Relaxed crystal structures

BaCu3V2O8(OH)2 (C2/m), relaxed in r2SCAN:
{"group": "C2/m", "cell": {"a": 10.161, "b": 5.955, "c": 7.877, "beta": 118.54}, "sites": [["Ba", "2a", 0, 0, 0], ["Cu", "2c", 0, 0, 0.5], ["Cu", "4f", 0.25, 0.25, 0.5], ["V", "4i", 0.4211, 0, 0.2308], ["O", "4i", 0.2108, 0, 0.6229], ["O", "4i", 0.2845, 0, 0.2951], ["O", "4i", 0.34, 0, 0.9889], ["O", "8j", 0.0298, 0.255, 0.3184], ["H", "4i", 0.263, 0, 0.7695]]}

BaCu2(BO3)2 (I4/mcm), relaxed in r2SCAN:
{"group": "I4/mcm", "cell": {"a": 9.099, "c": 7.295}, "sites": [["Ba", "4a", 0, 0, 0.25], ["Cu", "8h", 0.1145, 0.6145, 0], ["B", "8h", 0.2961, 0.7961, 0], ["O", "8h", 0.4024, 0.9024, 0], ["O", "16k", 0.1475, 0.8257, 0]]}

Ba4Cu3SnO9 (Pm-3n), relaxed in r2SCAN:
{"group": "Pm-3n", "cell": {"a": 7.978}, "sites": [["Ba", "8e", 0.25, 0.25, 0.25], ["Sn", "2a", 0, 0, 0], ["Cu", "6b", 0, 0.5, 0.5], ["O", "6c", 0.25, 0, 0.5], ["O", "12f", 0.2598, 0, 0]]}

Ba4Cu3ZrO9 (Pm-3n), relaxed in r2SCAN:
{"group": "Pm-3n", "cell": {"a": 7.997}, "sites": [["Ba", "8e", 0.25, 0.25, 0.25], ["Zr", "2a", 0, 0, 0], ["Cu", "6b", 0, 0.5, 0.5], ["O", "6c", 0.25, 0, 0.5], ["O", "12f", 0.2623, 0, 0]]}

Ba4Cu3FeO8 (P42/mmc), relaxed in r2SCAN+U:
{"group": "P4_2/mmc", "cell": {"a": 7.957, "c": 7.787}, "sites": [["Ba", "8n", 0.2561, 0.2561, 0.25], ["Fe", "2c", 0, 0.5, 0], ["Cu", "2a", 0, 0, 0], ["Cu", "2b", 0.5, 0.5, 0], ["Cu", "2d", 0, 0.5, 0.5], ["O", "4k", 0.2516, 0.5, 0.5], ["O", "4m", 0.2579, 0.5, 0], ["O", "4i", 0, 0.5, 0.2544], ["O", "4l", 0.2248, 0, 0.5]]}

Ba4Cu3FeO8 (P42/mmc), relaxed in r2SCAN:
{"group": "P4_2/mmc", "cell": {"a": 7.966, "c": 7.755}, "sites": [["Ba", "8n", 0.256, 0.256, 0.25], ["Fe", "2c", 0, 0.5, 0], ["Cu", "2a", 0, 0, 0], ["Cu", "2b", 0.5, 0.5, 0], ["Cu", "2d", 0, 0.5, 0.5], ["O", "4k", 0.2528, 0.5, 0.5], ["O", "4m", 0.2578, 0.5, 0], ["O", "4i", 0, 0.5, 0.253], ["O", "4l", 0.2244, 0, 0.5]]}

Ba4AgCu2FeO8 (P42/mmc), relaxed in r2SCAN+U:
{"group": "P4_2/mmc", "cell": {"a": 8.078, "c": 7.74}, "sites": [["Ba", "8n", 0.2603, 0.2603, 0.25], ["Fe", "2c", 0, 0.5, 0], ["Ag", "2a", 0, 0, 0], ["Cu", "2b", 0.5, 0.5, 0], ["Cu", "2d", 0, 0.5, 0.5], ["O", "4k", 0.2531, 0.5, 0.5], ["O", "4m", 0.2633, 0.5, 0], ["O", "4i", 0, 0.5, 0.2566], ["O", "4l", 0.2461, 0, 0.5]]}

Ba4Cu3MnO8 (P42/mmc), relaxed in r2SCAN+U:
{"group": "P4_2/mmc", "cell": {"a": 8.002, "c": 7.718}, "sites": [["Ba", "8n", 0.2544, 0.2544, 0.25], ["Mn", "2c", 0, 0.5, 0], ["Cu", "2a", 0, 0, 0], ["Cu", "2b", 0.5, 0.5, 0], ["Cu", "2d", 0, 0.5, 0.5], ["O", "4k", 0.2509, 0.5, 0.5], ["O", "4m", 0.2605, 0.5, 0], ["O", "4i", 0, 0.5, 0.2538], ["O", "4l", 0.2212, 0, 0.5]]}

Ba3LaCu3NiO8 (C2/c), relaxed in r2SCAN:
{"group": "C2/c", "cell": {"a": 10.869, "b": 11.512, "c": 7.696, "beta": 91.81}, "sites": [["La", "4e", 0, 0.2688, 0.25], ["Ba", "4e", 0, 0.7385, 0.25], ["Ba", "8f", 0.2484, 0.0039, 0.2508], ["Cu", "4a", 0, 0, 0], ["Cu", "4b", 0, 0.5, 0], ["Cu", "4c", 0.25, 0.25, 0], ["Ni", "4d", 0.25, 0.25, 0.5], ["O", "8f", 0.0852, 0.1308, 0.4804], ["O", "8f", 0.1228, 0.3846, 0.4789], ["O", "8f", 0.2405, 0.2383, 0.241], ["O", "8f", 0.8768, 0.3758, 0.488]]}

Ba4Cu3CrO8 (P42/mmc), relaxed in r2SCAN+U:
{"group": "P4_2/mmc", "cell": {"a": 7.902, "c": 7.828}, "sites": [["Ba", "8n", 0.2563, 0.2563, 0.25], ["Cr", "2c", 0, 0.5, 0], ["Cu", "2a", 0, 0, 0], ["Cu", "2b", 0.5, 0.5, 0], ["Cu", "2d", 0, 0.5, 0.5], ["O", "4k", 0.2514, 0.5, 0.5], ["O", "4m", 0.2574, 0.5, 0], ["O", "4i", 0, 0.5, 0.2562], ["O", "4l", 0.2282, 0, 0.5]]}

Ba2Sr2Cu3FeO8 (P-4m2), relaxed in r2SCAN:
{"group": "P-4m2", "cell": {"a": 7.861, "c": 7.602}, "sites": [["Sr", "4h", 0.2613, 0.2613, 0], ["Ba", "4i", 0.2547, 0.2547, 0.5], ["Fe", "2g", 0, 0.5, 0.2384], ["Cu", "2e", 0, 0, 0.2276], ["Cu", "2f", 0.5, 0.5, 0.2422], ["Cu", "2g", 0, 0.5, 0.7474], ["O", "2g", 0, 0.5, 0.9903], ["O", "2g", 0, 0.5, 0.497], ["O", "4k", 0.2573, 0.5, 0.2369], ["O", "4k", 0.2522, 0.5, 0.756], ["O", "4j", 0.226, 0, 0.7705]]}
